Relaxed structures from a DFT study of the gas-phase protolysis BCl3 + (CH3)2NNH2 → BCl2NHN(CH3)2 + HCl

They can include metastable forms and fragments. Learned potentials proposed many of the starting structures.

A free molecule (1 B, 2 C, 2 Cl, 7 H and 2 N atoms, singlet), relaxed in ωB97X-D3(BJ):
14
pbc="F F F"
C 1.55 0.306 0.266
H 2.364 0.06 -0.431
H 1.521 1.409 0.399
H 1.763 -0.162 1.237
N 0.299 -0.222 -0.258
C -0.026 0.301 -1.577
H -0.95 -0.172 -1.937
H -0.165 1.403 -1.573
H 0.79 0.055 -2.272
N -0.747 0.037 0.636
H -0.952 1.019 0.804
B -1.487 -0.947 1.281
Cl -1.186 -2.657 1.043
Cl -2.773 -0.431 2.381

The reactants' complex (1 B, 2 C, 3 Cl, 8 H and 2 N atoms, singlet), relaxed in ωB97X-D3(BJ):
16
pbc="F F F"
Cl -1.329 -0.98 -2.096
B -0.793 0.546 -1.238
Cl 0.416 1.502 -2.251
Cl -2.202 1.583 -0.745
C 1.183 -0.791 -0.209
H 1.851 -0.237 -0.877
H 0.821 -1.691 -0.716
H 1.702 -1.061 0.723
N 0.022 0.079 0.133
C -0.882 -0.654 1.062
H -0.314 -0.919 1.965
H -1.714 0.006 1.318
H -1.247 -1.557 0.559
N 0.453 1.266 0.827
H 0.802 1.906 0.117
H 1.229 1.002 1.428
